Relaxed surfaces of Mn2GaC (P63/mmc)

Miller indices refer to the conventional cell with roughly a = 2.9 Å, c = 12.3 Å. A slab's termination, or an adsorbate's site, needn't be the most stable one. Unless it was free, the lattice is the bulk crystal's, which may come from another functional.

A (0001) slab (2 C, 2 Ga and 4 Mn atoms, net moment 0.2 μB), relaxed in r2SCAN with the first 4 atoms held:
8
Lattice="2.8811 0 0 -1.4406 2.4951 0 0 0 24.7734" pbc="T T F"
Mn 0 1.663 5.88
C 0 0 6.938
Mn 1.441 0.832 8.042
Ga 0 1.663 10.104
Mn 1.441 0.832 12.177
C 0 0 13.242
Mn 0 1.663 14.33
Ga 1.441 0.832 16.509

A (0001) slab with N added as an adsorbate (14 C, 14 Ga, 28 Mn and 1 N atoms, net moment 0.8 μB), relaxed in r2SCAN with the first 28 atoms held:
57
Lattice="-1.4406 7.4854 0 -7.2029 2.4951 0 0 0 24.7734" pbc="T T F"
Ga -1.441 0.832 5.768
Ga -5.762 3.327 5.768
Ga -2.881 3.327 5.768
Ga -7.203 5.822 5.768
Ga -4.322 5.822 5.768
Ga -1.441 5.822 5.768
Ga -5.762 8.317 5.768
Mn -2.881 1.663 7.946
Mn -7.203 4.159 7.946
Mn -4.322 4.159 7.946
Mn -1.441 4.159 7.946
Mn -5.762 6.654 7.946
Mn -2.881 6.654 7.946
Mn -7.203 9.149 7.946
C 0 0 9.03
C -4.322 2.495 9.03
C -1.441 2.495 9.03
C -5.762 4.99 9.03
C -2.881 4.99 9.03
C -7.203 7.485 9.03
C -4.322 7.485 9.03
Mn -1.441 0.832 10.104
Mn -5.762 3.327 10.104
Mn -2.881 3.327 10.104
Mn -7.203 5.822 10.104
Mn -4.322 5.822 10.104
Mn -1.441 5.822 10.104
Mn -5.762 8.317 10.104
Ga -2.889 1.673 12.174
Ga -1.44 4.149 12.186
Ga -7.191 4.161 12.174
Ga -4.322 4.159 12.182
Ga -2.885 6.642 12.174
Ga -5.754 6.659 12.186
Ga -7.212 9.153 12.186
Mn -1.441 0.832 14.194
Mn -7.182 5.807 14.244
Mn -1.464 5.812 14.244
Mn -5.76 8.342 14.244
Mn -5.763 3.345 14.251
Mn -2.897 3.318 14.251
Mn -4.306 5.813 14.251
C -1.436 2.499 15.288
C -7.203 7.485 15.336
C -4.327 7.487 15.288
C -1.439 7.48 15.288
C -4.32 2.503 15.379
C -5.756 4.985 15.379
C -2.889 4.987 15.379
Mn -4.322 4.159 16.399
Mn -1.44 4.151 16.376
Mn -5.756 6.658 16.376
Mn -7.21 9.152 16.376
Mn -2.776 1.612 16.472
Mn -7.3 4.094 16.472
Mn -2.889 6.77 16.472
N -1.441 0.832 17.549

A (0001) slab with O added as an adsorbate (14 C, 14 Ga, 28 Mn and 1 O atoms, net moment 1.1 μB), relaxed in r2SCAN with the first 28 atoms held:
57
Lattice="-1.4406 7.4854 0 -7.2029 2.4951 0 0 0 24.7734" pbc="T T F"
Ga -1.441 0.832 5.768
Ga -5.762 3.327 5.768
Ga -2.881 3.327 5.768
Ga -7.203 5.822 5.768
Ga -4.322 5.822 5.768
Ga -1.441 5.822 5.768
Ga -5.762 8.317 5.768
Mn -2.881 1.663 7.946
Mn -7.203 4.159 7.946
Mn -4.322 4.159 7.946
Mn -1.441 4.159 7.946
Mn -5.762 6.654 7.946
Mn -2.881 6.654 7.946
Mn -7.203 9.149 7.946
C 0 0 9.03
C -4.322 2.495 9.03
C -1.441 2.495 9.03
C -5.762 4.99 9.03
C -2.881 4.99 9.03
C -7.203 7.485 9.03
C -4.322 7.485 9.03
Mn -1.441 0.832 10.104
Mn -5.762 3.327 10.104
Mn -2.881 3.327 10.104
Mn -7.203 5.822 10.104
Mn -4.322 5.822 10.104
Mn -1.441 5.822 10.104
Mn -5.762 8.317 10.104
Ga -2.889 1.675 12.179
Ga -1.44 4.15 12.179
Ga -7.189 4.16 12.179
Ga -4.321 4.159 12.175
Ga -2.887 6.641 12.179
Ga -5.754 6.66 12.179
Ga -7.21 9.152 12.18
Mn -1.44 0.832 14.217
Mn -5.76 3.339 14.249
Mn -7.192 5.806 14.238
Mn -4.311 5.815 14.248
Mn -1.46 5.821 14.239
Mn -5.751 8.334 14.238
Mn -2.892 3.323 14.25
C -0.003 0.001 15.305
C -1.439 2.492 15.304
C -7.202 7.486 15.322
C -4.318 7.488 15.308
C -4.317 2.497 15.376
C -5.762 4.986 15.373
C -2.886 4.993 15.377
Mn -4.324 4.16 16.405
Mn -1.429 4.153 16.374
Mn -5.761 6.664 16.374
Mn -7.212 9.143 16.372
Mn -2.849 1.641 16.487
Mn -7.234 4.139 16.488
Mn -2.881 6.69 16.487
O -1.44 0.832 17.557

A (0001) slab (14 C, 14 Ga and 28 Mn atoms, net moment 1 μB), relaxed in r2SCAN with the first 28 atoms held:
56
Lattice="-1.4406 7.4854 0 -7.2029 2.4951 0 0 0 24.7734" pbc="T T F"
Ga -1.441 0.832 5.768
Ga -5.762 3.327 5.768
Ga -2.881 3.327 5.768
Ga -7.203 5.822 5.768
Ga -4.322 5.822 5.768
Ga -1.441 5.822 5.768
Ga -5.762 8.317 5.768
Mn -2.881 1.663 7.946
Mn -7.203 4.159 7.946
Mn -4.322 4.159 7.946
Mn -1.441 4.159 7.946
Mn -5.762 6.654 7.946
Mn -2.881 6.654 7.946
Mn -7.203 9.149 7.946
C 0 0 9.03
C -4.322 2.495 9.03
C -1.441 2.495 9.03
C -5.762 4.99 9.03
C -2.881 4.99 9.03
C -7.203 7.485 9.03
C -4.322 7.485 9.03
Mn -1.441 0.832 10.104
Mn -5.762 3.327 10.104
Mn -2.881 3.327 10.104
Mn -7.203 5.822 10.104
Mn -4.322 5.822 10.104
Mn -1.441 5.822 10.104
Mn -5.762 8.317 10.104
Ga -2.881 1.663 12.179
Ga -7.203 4.158 12.179
Ga -4.322 4.158 12.179
Ga -1.44 4.158 12.179
Ga -5.762 6.653 12.179
Ga -2.881 6.653 12.179
Ga -7.203 9.148 12.179
Mn -1.441 0.83 14.239
Mn -5.763 3.325 14.238
Mn -2.881 3.325 14.238
Mn -7.203 5.821 14.239
Mn -4.321 5.821 14.238
Mn -1.44 5.82 14.239
Mn -5.763 8.316 14.239
C -4.322 2.493 15.343
C -1.44 2.494 15.343
C -5.762 4.988 15.343
C -2.881 4.988 15.343
C -7.203 7.484 15.344
C -4.322 7.484 15.344
C -1.44 7.483 15.344
Mn -2.881 1.662 16.401
Mn -7.203 4.156 16.401
Mn -4.322 4.157 16.399
Mn -1.44 4.157 16.4
Mn -5.763 6.652 16.4
Mn -2.882 6.652 16.401
Mn -7.203 9.147 16.4
